Relaxed crystal structures

KNi5Cu3 (P63/mmc), relaxed in r2SCAN:
{"group": "P6_3/mmc", "cell": {"a": 3.978, "c": 19.73}, "sites": [["K", "2a", 0, 0, 0], ["Ni", "2c", "1/3", "2/3", 0.25], ["Ni", "4e", 0, 0, 0.1869], ["Ni", "4f", "1/3", "2/3", 0.6339], ["Cu", "2d", "1/3", "2/3", 0.75], ["Cu", "4f", "1/3", "2/3", 0.1298]]}

KNi5Cu3 (P3), relaxed in r2SCAN:
{"group": "P3", "cell": {"a": 4.278, "c": 28.451}, "sites": [["Cu", "1a", 0, 0, 0.002], ["Cu", "1b", "1/3", "2/3", -0.0021], ["Cu", "1c", "2/3", "1/3", -0.0021], ["Ni", "3d", 0.336, 0, 0.0717], ["Ni", "3d", 0.667, 0, 0.1419], ["Ni", "1a", 0, 0, 0.2122], ["Ni", "1b", "1/3", "2/3", 0.2121], ["Ni", "1c", "2/3", "1/3", 0.2121], ["Ni", "3d", 0.3334, -0.0001, 0.2824], ["Ni", "3d", 0.6666, -0.0001, 0.3525], ["Cu", "1a", 0, 0, 0.4247], ["Cu", "1b", "1/3", "2/3", 0.425], ["Cu", "1c", "2/3", "1/3", 0.4247], ["Cu", "3d", 0.3333, 0.0023, 0.4985], ["K", "1b", "1/3", "2/3", 0.6004], ["K", "1c", "2/3", "1/3", 0.7491], ["K", "1a", 0, 0, 0.898]]}
